Relaxed structures: amorphous SiO2/HfO2 with an oxide layer of 50% Pr and 50% Ta

Each slab has the added oxide between SiO2 below and HfO2 above. Learned potentials melted, quenched and relaxed it. DFT then relaxed only its middle, for up to 12 steps.

A slab (Hf24O112Pr4Si24Ta4), relaxed in r2SCAN:
168
Lattice="10.5 0 0 0 10.5 0 0 0 30" pbc="T T F"
O 1.498 8.148 5.372
O 4.139 8.991 5.502
O 9.318 9.075 5.474
O 6.758 9.815 5.742
O 3.448 6.298 5.792
Si 2.994 7.885 5.975
Si 0.307 8.926 6.163
O 0.81 10.486 6.267
Si 5.265 9.789 6.428
Si 8.231 9.89 6.4
O 5.073 0.924 6.603
O 8.931 0.849 6.792
O 4.364 3.748 6.833
O 0.397 2.699 7.045
Si 3.603 5.219 7.053
Si 0.012 1.104 7.155
Si 4.455 2.186 7.44
O 2.082 4.79 7.484
O 2.952 1.601 7.638
O 2.825 8.132 7.583
O 10.45 8.149 7.582
O 5.263 8.869 7.806
O 8.076 9.159 7.833
Si 1.056 3.74 8.153
O 4.382 6.175 8.161
O 8.307 6.559 8.253
Si 4.171 7.804 8.441
Si 9.045 8.014 8.411
O 0.596 0.721 8.653
O 5.297 2.321 8.839
Si 2.056 1.378 8.971
O 6.665 4.502 8.954
O 10.365 4.466 8.96
O 1.757 2.936 9.356
Si 7.488 5.825 9.45
Si 5.818 3.401 9.88
O 4.114 7.98 10.03
O 9.549 8.31 9.951
O 6.498 6.927 10.061
O 2.972 1.043 10.282
O 9.076 2.653 10.378
Si 9.654 4.163 10.366
O 8.517 5.296 10.582
O 4.401 3.517 10.771
Si 5.364 7.583 11.006
O 7.835 0.412 11.125
O 6.683 2.791 11.052
Si 3.553 2.184 11.332
Si 8.037 2.004 11.466
O 0.208 4.266 11.569
Si 9.866 8.426 11.556
O 5.934 9.013 11.588
O 0.15 7.113 12.064
Si 7.322 9.743 12.111
O 0.34 1.613 12.162
O 2.478 3.075 12.183
O 8.379 8.51 12.206
O 0.218 9.667 12.198
O 4.994 6.684 12.262
Si 0.874 3.1 12.435
O 4.28 1.304 12.487
O 8.231 2.251 13.012
O 2.276 5.889 13.126
Si 0.519 0.395 13.248
Si 0.972 6.723 13.409
Pr 4.086 4.713 13.6
O 6.997 10.169 13.618
O 2.05 0.643 13.842
Si 3.665 0.997 14.017
O 0.622 3.416 13.972
Pr 5.534 8.239 14.073
O 1.238 8.076 14.314
O 10.474 5.94 14.467
O 10.104 0.497 14.595
O 4.281 10.166 14.687
O 4.032 2.372 14.832
O 5.572 5.986 14.906
Pr 7.81 1.367 15.034
Si 10.299 4.405 14.952
O 8.72 4.073 15.069
O 3.967 7.838 15.753
O 3.397 4.984 15.87
O 6.759 8.348 16.105
Ta 0.869 8.061 16.179
O 0.579 3.975 16.304
O 6.375 3.316 16.361
Ta 4.742 6.231 16.609
O 9.564 8.406 16.553
Pr 0.863 1.296 16.718
O 5.724 0.615 16.78
O 3.195 0.925 16.877
Ta 8.018 4.104 16.943
O 1.848 9.44 16.858
Hf 4.17 9.659 16.891
Hf 4.689 2.239 17.026
O 8.903 2.45 17.039
O 8.996 5.816 17.04
O 1.48 6.605 17.059
Ta 7.945 7.445 17.195
O 6.582 5.915 17.344
Hf 2.02 4.717 17.467
O 4.536 7.668 18.038
O 2.076 2.808 18.103
O 4.08 4.928 18.166
O 7.836 8.092 18.928
O 0.531 0.84 18.994
O 7.962 4.108 18.957
O 4.396 9.943 18.996
O 8.343 0.747 19.118
O 4.75 2.424 19.105
O 1.003 4.782 19.264
O 0.974 8.011 19.388
Hf 1.241 2.615 19.924
Hf 4.443 7.887 20.003
Hf 7.897 2.353 20.115
Hf 4.45 4.593 20.135
O 5.814 6.258 20.22
Hf 7.83 9.741 20.233
Hf 1.085 9.833 20.216
Hf 4.476 0.821 20.382
Hf 7.686 5.56 20.385
O 3.165 6.276 20.355
Hf 0.983 6.365 20.435
O 2.453 1.058 20.575
O 9.485 6.264 20.616
O 6.484 0.991 20.757
O 9.751 2.929 20.757
O 2.832 3.593 20.829
O 6.378 3.788 20.825
O 6.095 8.827 20.839
O 9.704 9.292 20.846
O 2.853 8.911 20.869
O 0.992 4.946 22.415
O 4.492 4.942 22.418
O 7.974 4.945 22.42
O 0.991 10.197 22.42
O 4.476 10.189 22.415
O 7.996 10.191 22.419
O 0.986 2.423 22.617
O 4.485 2.413 22.601
O 7.98 2.419 22.607
O 0.991 7.669 22.607
O 4.489 7.665 22.609
O 7.992 7.669 22.617
Hf 2.739 3.536 22.898
Hf 6.231 3.538 22.902
Hf 9.733 3.534 22.9
Hf 2.74 8.787 22.9
Hf 6.239 8.78 22.899
Hf 9.742 8.788 22.906
Hf 4.483 0.949 23.996
Hf 0.987 0.95 24.004
Hf 7.983 0.952 23.998
Hf 0.991 6.202 23.998
Hf 4.488 6.199 24.002
Hf 7.987 6.198 24.004
O 2.74 2.101 24.427
O 6.23 2.099 24.427
O 9.729 2.099 24.426
O 2.74 4.909 24.37
O 6.233 4.907 24.38
O 9.736 4.909 24.366
O 6.237 7.348 24.429
O 9.743 7.349 24.429
O 2.738 7.351 24.428
O 2.735 10.158 24.376
O 6.233 10.158 24.362
O 9.741 10.16 24.377

A slab (Hf24O112Pr4Si24Ta4), relaxed in r2SCAN:
168
Lattice="10.5 0 0 0 10.5 0 0 0 30" pbc="T T F"
O 9.98 6.447 5.367
O 8.835 9.25 5.388
O 1.002 4.284 5.713
O 8.344 1.584 5.794
Si 9.176 7.733 6.005
O 3.7 4.014 6.131
O 8.813 4.104 6.109
O 4.013 0.08 6.169
O 2.123 1.965 6.234
Si 10.143 5.045 6.207
O 7.734 7.048 6.198
O 5.351 8.254 6.161
Si 8.335 0.041 6.317
O 6.27 3.27 6.379
Si 2.203 3.553 6.539
Si 7.845 2.907 6.63
O 1.362 9.98 6.593
O 5.545 5.747 6.749
O 6.756 10.362 6.656
Si 2.582 0.539 6.821
Si 5.262 9.753 6.785
Si 5.084 4.227 6.947
Si 6.294 7.138 6.879
O 10.095 8.07 7.302
O 9.394 0.018 7.572
Si 0.196 9.522 7.658
O 10.331 5.324 7.81
O 1.98 3.914 8.127
O 7.871 2.614 8.245
O 2.798 0.661 8.42
O 6.611 7.559 8.426
O 4.989 9.603 8.372
O 4.756 4.007 8.517
Si 0.583 4.335 8.857
O 10.26 2.956 9.029
O 0.914 9.46 9.106
Si 5.938 8.771 9.549
Si 8.734 2.81 9.563
Si 1.927 0.128 9.723
Pr 8.814 6.907 9.916
O 5.162 2.081 10.079
Si 4.57 3.629 10.08
O 8.374 4.275 10.237
O 0.798 5.037 10.259
O 4.975 7.666 10.278
O 7.48 8.691 10.28
O 0.883 0.976 10.633
O 8.375 1.626 10.581
O 3.199 10.425 10.684
O 5.093 5.015 10.828
O 5.683 10.088 10.792
Si 4.598 0.765 10.922
O 3.21 3.361 10.956
O 2.841 6.468 11.039
O 0.208 7.349 11.029
Si 4.442 6.484 11.217
Si 1.276 6.211 11.343
O 7.613 6.091 11.803
Si 8.114 4.577 11.884
Si 8.221 1.749 12.213
Si 0.742 1.108 12.264
O 4.343 1.429 12.395
O 7.427 3.187 12.424
Si 3.29 2.7 12.481
O 9.57 4.502 12.569
Pr 6.845 8.825 12.566
O 9.791 1.805 12.693
O 4.885 7.057 12.693
O 1.803 2.205 12.76
O 1.249 5.687 12.896
O 7.641 0.503 13.028
O 0.784 10.302 13.159
O 3.743 3.699 13.63
O 8.776 8.162 13.61
Si 0.111 4.9 13.727
Si 4.688 7.086 14.349
O 0.622 3.76 14.738
O 5.737 8.34 14.733
Pr 9.709 0.192 14.768
O 9.724 5.747 14.85
O 3.207 7.478 14.765
O 5.293 5.717 14.882
Ta 9.077 7.543 15.305
O 6.407 3.227 15.447
Hf 4.585 3.943 15.395
O 0.09 8.492 15.752
O 7.962 9.281 15.796
O 9.136 2.125 15.993
O 4.111 2.054 16.298
Pr 2.34 8.654 16.409
O 1.064 0.519 16.477
Hf 10.165 3.996 16.498
O 7.856 6.825 16.598
Ta 6.214 9.009 16.595
O 4.392 9.945 16.684
Hf 7.406 2.498 16.86
O 3.87 4.779 17.106
O 6.5 0.492 17.151
O 5.049 7.533 17.163
O 0.594 5.599 17.268
O 8.371 4.184 17.465
Ta 4.601 1.078 17.737
Ta 1.11 1.017 18.222
O 0.252 2.854 18.157
O 5.873 2.551 18.386
Hf 4.447 6.083 18.37
O 6.988 8.502 18.364
O 2.901 1.913 18.614
Hf 8.02 6.562 18.566
O 2.672 7.242 18.608
O 9.762 7.812 18.599
O 2.173 9.909 18.625
O 6.384 5.475 19.046
Hf 0.734 6.398 19.037
O 10.191 0.212 19.108
O 4.656 10.166 19.483
O 9.417 5.43 19.6
O 4.193 4.77 19.949
Hf 9.919 3.542 20.014
O 1.31 4.759 20.034
Hf 2.986 8.767 20.032
Hf 2.8 3.343 20.117
Hf 6.079 3.666 20.057
Hf 9.501 9.133 20.128
Hf 6.321 9.184 20.142
O 8.024 2.906 20.398
O 7.901 10.28 20.407
O 7.954 7.645 20.532
O 4.651 7.706 20.49
O 1.019 2.257 20.587
O 1.051 7.963 20.553
O 4.582 2.389 20.659
O 2.789 3.603 22.2
O 6.294 3.608 22.202
O 9.791 3.605 22.196
O 2.804 8.857 22.207
O 6.3 8.859 22.212
O 9.795 8.854 22.209
O 2.795 1.081 22.397
O 6.296 1.084 22.403
O 9.796 1.08 22.391
O 2.795 6.334 22.394
O 6.295 6.335 22.402
O 9.796 6.333 22.395
Hf 1.044 2.199 22.681
Hf 4.544 2.199 22.688
Hf 8.047 2.199 22.684
Hf 1.046 7.45 22.689
Hf 4.547 7.451 22.694
Hf 8.047 7.453 22.694
Hf 2.792 4.864 23.781
Hf 6.294 4.864 23.786
Hf 9.793 4.863 23.779
Hf 2.797 10.115 23.788
Hf 6.297 10.117 23.793
Hf 9.797 10.117 23.787
O 1.042 3.574 24.15
O 1.044 0.767 24.212
O 4.544 0.767 24.217
O 8.05 0.768 24.214
O 4.543 3.574 24.155
O 8.044 3.575 24.153
O 1.044 6.013 24.21
O 4.541 6.013 24.217
O 8.046 6.014 24.214
O 1.049 8.825 24.158
O 4.547 8.827 24.163
O 8.047 8.826 24.166

A slab (Hf24O112Pr4Si24Ta4), relaxed in r2SCAN:
168
Lattice="10.5 0 0 0 10.5 0 0 0 30" pbc="T T F"
O 6.786 10.088 5.432
O 9.535 0.22 5.637
O 4.285 0.281 5.625
O 1.712 0.873 5.56
O 4.627 8.132 5.691
O 4.343 5.45 5.939
O 7.779 2.079 5.991
O 3.583 2.873 5.984
O 2.183 6.984 6.007
Si 5.308 9.598 6.043
Si 8.001 0.454 6.17
Si 3.167 1.306 6.193
O 9.868 6.897 6.316
Si 0.483 0.132 6.372
Si 3.774 6.914 6.403
O 8.024 4.979 6.583
O 0.832 9.074 6.645
Si 4.42 4.039 6.767
Si 0.841 7.464 6.794
Si 7.532 3.424 6.915
O 5.934 3.531 6.973
Si 8.569 6.41 7.205
O 7.524 7.674 7.447
O 5.565 9.463 7.639
O 7.997 10.326 7.699
O 0.487 0.898 7.819
O 3.092 1.121 7.798
O 3.866 6.94 8.047
Si 7.041 9.083 8.201
O 8.294 2.97 8.266
O 3.903 4.361 8.281
O 1.005 6.893 8.318
O 9.058 6.115 8.716
Si 1.804 0.98 8.763
Si 3.947 5.738 9.154
O 2.113 9.907 9.364
Si 10.329 6.866 9.48
Si 7.927 2.735 9.83
O 6.819 9.237 9.793
O 7.048 1.371 10.029
O 5.308 5.708 10.002
O 9.955 8.388 10
O 4.593 0.288 10.206
O 2.263 1.613 10.211
O 2.747 5.621 10.188
Si 3.019 0.107 10.505
Si 6.189 0.073 10.493
O 7.154 3.988 10.452
O 9.341 2.654 10.619
O 0.363 6.12 10.826
O 10.385 0.382 11.141
Si 5.774 4.564 11.078
O 4.802 3.335 11.441
Si 9.942 9.308 11.356
Si 1.867 5.974 11.466
Si 9.941 1.793 11.832
O 8.478 9.323 12.011
O 2.853 10.045 12.011
O 2.506 7.335 12.093
O 6.153 10.495 12.106
O 6.064 5.445 12.415
O 0.494 8.805 12.481
O 1.931 4.804 12.584
O 0.531 2.627 12.678
Si 2.085 8.749 12.771
O 8.779 1.466 12.945
Pr 4.587 1.779 13.036
Ta 7.746 10.476 13.412
Si 1.247 3.755 13.616
Si 6.087 5.01 13.96
O 5.762 3.429 14.132
O 2.475 8.938 14.29
O 6.368 0.836 14.38
O 2.332 2.865 14.514
O 7.58 5.346 14.534
O 0.343 4.605 14.662
O 8.58 9.618 14.793
O 5.101 5.83 14.936
O 2.441 5.984 15.693
O 4.041 1.155 15.784
Si 7.801 5.695 16.095
Pr 6.215 2.295 16.179
O 9.37 6.168 16.161
Ta 0.738 5.587 16.331
Pr 3.218 9.392 16.323
Ta 2.718 2.373 16.429
Hf 4.16 5.747 16.637
O 7.168 7.111 16.627
O 4.138 3.65 16.687
Pr 9.186 8.596 16.707
O 1.705 0.774 16.942
O 7.279 4.373 16.919
O 0.957 7.584 16.907
O 1.352 3.856 16.98
O 4.563 7.668 17.147
O 7.156 0.449 17.256
Hf 6.259 7.583 18.444
O 5.296 5.594 18.469
O 0.194 5.666 18.459
O 5.512 2.195 18.622
O 2.791 2.351 18.623
O 0.079 9.372 18.628
O 2.705 5.815 18.655
O 7.93 8.891 18.689
O 2.651 9.278 18.745
O 5.428 9.55 18.709
O 0.249 2.292 18.854
O 7.922 2.375 18.904
Hf 1.383 7.555 18.947
Ta 6.639 0.615 19.018
O 7.748 5.934 18.961
Hf 1.292 0.535 19.056
Hf 1.336 4.018 19.111
Hf 6.757 4.138 19.066
Hf 4.034 5.795 20.235
O 5.149 7.52 20.225
Hf 4.073 2.312 20.251
Hf 9.333 2.317 20.315
Hf 9.19 5.875 20.317
O 10.46 7.501 20.345
Hf 9.196 9.199 20.272
Hf 4.052 9.315 20.272
O 5.192 4.043 20.439
O 10.351 0.498 20.538
O 5.156 0.606 20.546
O 10.394 4.126 20.526
O 7.836 0.422 20.593
O 2.621 0.586 20.663
O 2.656 4.039 20.7
O 2.659 7.529 20.692
O 7.905 4.093 20.765
O 8.002 7.565 20.876
O 3.796 2.303 22.401
O 9.047 2.299 22.397
O 3.797 5.801 22.399
O 9.046 5.798 22.397
O 3.796 9.3 22.4
O 9.046 9.297 22.398
O 1.268 2.299 22.596
O 6.519 2.298 22.594
O 1.269 5.801 22.594
O 6.517 5.798 22.593
O 1.268 9.301 22.595
O 6.517 9.299 22.593
Hf 2.381 0.55 22.884
Hf 7.631 0.548 22.88
Hf 7.632 4.048 22.88
Hf 2.381 4.052 22.884
Hf 7.631 7.549 22.88
Hf 2.382 7.551 22.882
Hf 5.046 2.299 23.985
Hf 10.294 2.298 23.983
Hf 5.045 5.798 23.983
Hf 10.294 5.798 23.983
Hf 5.045 9.298 23.984
Hf 10.295 9.297 23.984
O 0.939 0.548 24.407
O 6.19 0.548 24.406
O 3.747 0.552 24.358
O 8.997 0.551 24.355
O 0.938 4.049 24.405
O 6.19 4.048 24.405
O 3.747 4.055 24.359
O 8.997 4.05 24.356
O 0.939 7.549 24.407
O 6.19 7.548 24.403
O 8.997 7.549 24.355
O 3.748 7.551 24.358

A slab (Hf24O112Pr4Si24Ta4), relaxed in r2SCAN:
168
Lattice="10.5 0 0 0 10.5 0 0 0 29" pbc="T T F"
O 9.969 1.146 5.148
O 10.209 9.089 5.061
O 5.078 9.391 5.126
O 7.659 10.104 5.051
O 5.818 1.536 5.166
O 4.571 6.675 5.242
O 2.568 8.235 5.261
O 1.618 2.688 5.411
Si 6.171 0 5.627
O 4.926 4.071 5.613
Si 9.177 10.267 5.581
O 2.42 5.132 5.652
Si 4.148 8.184 5.715
O 7.561 3.459 5.8
Si 1.2 8.951 5.775
O 1.77 10.483 5.787
Si 0.911 1.338 5.917
Si 6.017 2.934 6.005
Si 4.015 5.354 6.03
Si 1.333 4.062 6.246
O 10.188 4.301 6.253
Si 8.727 3.839 6.89
O 0.701 8.116 7.079
O 9.097 10.41 7.221
O 6.209 0.022 7.257
O 4.386 8.223 7.338
O 0.667 1.459 7.517
O 5.759 2.565 7.576
O 4.184 5.686 7.639
O 1.819 3.884 7.767
O 8.077 5.046 7.751
O 8.884 2.545 7.863
Si 9.695 1.157 8.107
Si 5.887 1.155 8.367
Si 4.749 7.035 8.398
O 6.361 6.863 8.608
Si 0.97 7.788 8.614
O 1.575 6.276 8.807
Si 7.154 5.515 9.024
O 4.51 0.733 9.052
Si 1.983 4.73 9.139
O 10.013 7.915 9.336
O 7.106 1.056 9.429
O 1.946 8.766 9.451
O 9.9 0.743 9.654
O 6.132 4.433 9.735
O 3.441 4.523 9.826
O 4.203 7.616 9.822
O 8.156 6.24 10.059
O 0.932 4.11 10.185
O 7.727 9.021 10.182
Si 8.728 7.748 10.27
Si 4.764 4.02 10.61
Si 3.099 8.571 10.602
Si 7.283 0.013 10.684
Si 4.53 0.802 10.666
O 4.589 2.409 10.946
O 3.341 10.246 11.032
O 5.805 0.044 11.347
Si 9.944 0.77 11.304
Si 0.274 3.82 11.615
O 8.364 0.589 11.717
O 9.452 4.717 11.707
O 10.462 2.244 11.758
O 9.047 7.505 11.872
O 4.829 4.792 12.019
O 2.848 8 12.059
O 0.24 10.112 12.062
Si 8.77 5.931 12.501
O 7.245 5.501 12.713
O 1.194 4.26 12.879
Si 5.846 4.885 13.317
Pr 2.325 10.185 13.359
O 2.696 1.988 13.737
O 9.428 6.332 13.898
Hf 9.567 8.596 13.861
O 5.973 3.452 14.007
O 1.119 8.375 14.135
Pr 3.224 6.825 14.312
Ta 1.583 3.218 14.446
O 5.333 5.974 14.354
O 7.502 8.803 14.429
O 4.586 8.774 14.62
O 10.055 10.357 14.817
O 7.886 1.778 15.31
O 0.177 2.397 15.276
O 2.421 4.52 15.514
O 5.384 0.646 15.645
Ta 6.055 9.228 15.648
Pr 7.907 6.414 15.748
O 9.65 8.01 15.743
O 2.365 10.465 15.707
Hf 6.125 2.615 15.829
Ta 9.305 0.993 16.185
Hf 0.898 8.975 16.18
O 2.536 7.725 16.288
O 7.083 4.391 16.527
O 4.126 2.612 16.713
O 6.315 7.672 16.706
Hf 3.724 0.575 17.004
O 7.986 10.226 17.03
O 0.152 10.46 17.426
O 3.897 6.012 17.47
O 9.369 2.372 17.635
Hf 2.949 4.136 17.603
O 5.149 9.661 17.555
O 0.608 7.786 17.824
O 6.656 2.386 17.868
O 8.616 5.932 18.038
O 1.63 2.796 18.141
Hf 8.153 3.905 18.225
Ta 2.601 7.312 18.187
O 2.617 9.43 18.325
O 1.597 5.595 18.528
Pr 5.759 6.198 18.858
Hf 7.962 9.757 19.012
O 4.089 0.989 19.066
O 4.244 4.026 19.135
Hf 10.264 6.363 19.245
Hf 0.136 2.235 19.292
Hf 0.575 9.565 19.308
Hf 5.423 2.454 19.396
O 9.869 4.197 19.466
O 4.033 7.648 19.49
O 9.331 8.29 19.461
Hf 4.729 9.544 19.52
O 9.417 0.5 19.596
O 6.588 8.3 19.681
O 6.892 4.174 19.794
O 6.583 0.579 19.872
O 1.458 0.799 19.946
O 1.452 7.739 19.964
O 0.267 2.556 21.489
O 5.518 2.558 21.493
O 0.272 6.059 21.492
O 5.521 6.057 21.492
O 0.27 9.561 21.492
O 5.521 9.56 21.494
O 2.796 2.558 21.691
O 8.046 2.557 21.689
O 2.799 6.056 21.69
O 8.049 6.058 21.687
O 2.799 9.558 21.69
O 8.047 9.558 21.696
Hf 1.685 0.807 21.975
Hf 6.935 0.807 21.978
Hf 1.685 4.308 21.976
Hf 6.934 4.307 21.976
Hf 1.687 7.807 21.976
Hf 6.936 7.807 21.977
Hf 4.27 2.557 23.08
Hf 9.522 2.556 23.076
Hf 4.273 6.056 23.079
Hf 9.521 6.056 23.077
Hf 4.272 9.558 23.078
Hf 9.525 9.556 23.08
O 0.32 0.808 23.449
O 0.317 4.307 23.447
O 5.568 4.306 23.449
O 0.319 7.809 23.448
O 5.569 7.806 23.45
O 3.127 0.808 23.502
O 5.569 0.809 23.451
O 8.379 0.809 23.504
O 3.126 4.308 23.505
O 8.377 4.307 23.5
O 3.129 7.808 23.501
O 8.378 7.805 23.503

A slab (Hf24O112Pr4Si24Ta4), relaxed in r2SCAN:
168
Lattice="10.5 0 0 0 10.5 0 0 0 30" pbc="T T F"
O 7.376 3.233 5.173
O 6.539 0.26 5.582
Si 7.037 1.801 5.959
O 9.09 5.178 6.074
O 6.461 5.6 6.128
Si 7.638 4.477 6.214
O 8.537 1.467 6.486
O 10.352 9.984 6.543
O 4.227 7.091 6.587
O 6.605 8.215 6.646
O 5.668 2.308 6.698
O 0.634 2.072 6.767
O 10.481 7.232 6.802
Si 6.073 9.755 6.798
O 4.453 9.65 6.935
Si 5.798 6.813 6.957
Si 9.944 0.983 7.073
O 2.06 8.692 7.069
O 3.15 3.108 7.164
O 0.946 4.693 7.175
Si 10.15 5.696 7.199
Si 0.469 8.68 7.319
Si 3.575 8.362 7.405
Si 1.544 3.213 7.505
O 7.687 3.846 7.712
Si 4.573 2.698 7.824
O 6.627 10.364 8.214
O 5.784 6.479 8.564
O 9.738 0.863 8.674
O 5.279 3.87 8.739
O 9.519 5.755 8.692
O 4.537 1.378 8.78
O 0.088 8.867 8.901
O 3.736 7.984 8.994
O 1.504 2.949 9.092
Si 6.876 3.673 9.097
Si 5.978 0.838 9.346
O 6.957 2.118 9.573
Si 4.767 7.022 9.742
Si 10.243 10.242 9.741
Si 8.845 5.62 10.123
O 7.585 4.593 10.19
O 1.139 0.462 10.266
Si 1.574 2.009 10.49
O 8.198 7.051 10.484
O 3.834 6.038 10.577
O 5.893 0.084 10.723
O 5.565 7.943 10.865
O 9.27 10.005 10.965
O 9.956 5.188 11.188
O 2.943 1.799 11.421
O 0.467 2.731 11.464
Si 5.398 9.395 11.653
O 1.994 4.77 11.823
Si 0.482 4.267 12.021
Si 3.32 5.652 12.085
Ta 7.669 7.639 12.189
O 3.944 9.836 12.158
Si 3.493 0.854 12.658
O 4.601 4.903 12.676
O 6.581 9.138 12.734
O 9.285 7.967 12.948
O 2.909 6.84 13.15
Pr 9.596 0.062 13.187
O 7.115 6.228 13.176
O 4.825 1.473 13.368
O 0.002 4.389 13.554
O 2.336 0.586 13.75
O 7.468 0.982 13.997
O 6.455 3.456 13.98
Si 6.142 1.927 14.217
O 10.323 1.853 14.341
Hf 5.66 5.218 14.284
O 0.527 9.441 14.728
Si 10.246 3.345 14.811
O 5.09 7.175 14.97
O 3.644 5.027 15.096
Ta 3.203 7.082 15.082
Pr 9.641 7.379 15.146
O 8.445 9.335 15.108
Si 1.904 10.2 15.082
O 2.97 8.953 15.256
O 8.84 3.791 15.474
O 1.262 6.418 15.744
O 6.056 1.629 15.841
Ta 7.649 0.258 15.933
O 0.865 3.812 15.941
O 7.724 6.478 16.119
O 1.956 0.625 16.405
O 5.844 4.657 16.52
Si 0.825 5.199 16.773
O 8.934 0.999 17.028
Hf 3.877 4.547 17.024
Hf 7.883 4.612 16.967
O 3.525 6.779 17.049
O 6.428 9.825 16.997
Pr 5.957 7.519 17.339
O 9.861 5.594 17.385
O 3.646 2.678 17.605
O 1.85 5.029 18.015
Pr 5.639 1.34 18.21
Hf 2.13 1.38 18.218
O 8.016 3.052 18.393
O 0.466 2.683 18.56
O 3.708 0.204 18.733
O 0.449 0.15 18.804
O 7.603 5.548 18.825
O 0.706 7.558 18.843
O 7.79 8.155 18.82
O 4.277 5.228 18.887
Ta 9.397 1.442 19.03
Hf 2.742 6.744 19.127
O 7.688 0.564 19.173
Hf 9.294 6.794 19.212
O 4.463 7.932 19.195
O 5.831 2.82 20.016
O 2.517 2.789 20.146
Hf 7.56 4.047 20.228
Hf 0.795 3.813 20.288
Hf 0.688 9.202 20.331
Hf 3.955 9.476 20.346
Hf 7.774 9.456 20.34
Hf 4.25 3.966 20.411
O 9.396 2.749 20.505
O 9.559 5.306 20.596
O 2.404 8.094 20.597
O 2.32 5.332 20.705
O 9.44 8.125 20.708
O 5.854 10.176 20.737
O 9.472 0.138 20.765
O 2.253 0.064 20.863
O 5.932 5.18 20.919
O 7.648 4.117 22.448
O 4.154 9.364 22.449
O 0.651 4.111 22.454
O 4.145 4.112 22.453
O 0.646 9.363 22.451
O 7.645 9.365 22.451
O 4.151 1.388 22.644
O 7.649 1.392 22.635
O 0.651 6.637 22.646
O 4.148 6.639 22.642
O 7.648 6.64 22.644
O 0.647 1.387 22.651
Hf 2.398 0.275 22.934
Hf 5.901 0.272 22.933
Hf 9.396 0.275 22.934
Hf 2.399 5.522 22.938
Hf 5.897 5.524 22.933
Hf 9.398 5.526 22.934
Hf 0.648 2.86 24.038
Hf 4.15 2.857 24.035
Hf 7.648 2.859 24.03
Hf 0.648 8.109 24.034
Hf 4.15 8.109 24.033
Hf 7.647 8.109 24.035
O 5.897 4.149 24.404
O 2.398 4.15 24.412
O 9.397 4.152 24.405
O 2.398 9.402 24.403
O 5.898 9.401 24.409
O 9.393 9.402 24.406
O 2.4 1.709 24.461
O 5.903 1.708 24.458
O 9.393 1.711 24.461
O 2.4 6.961 24.462
O 5.897 6.958 24.461
O 9.398 6.96 24.46
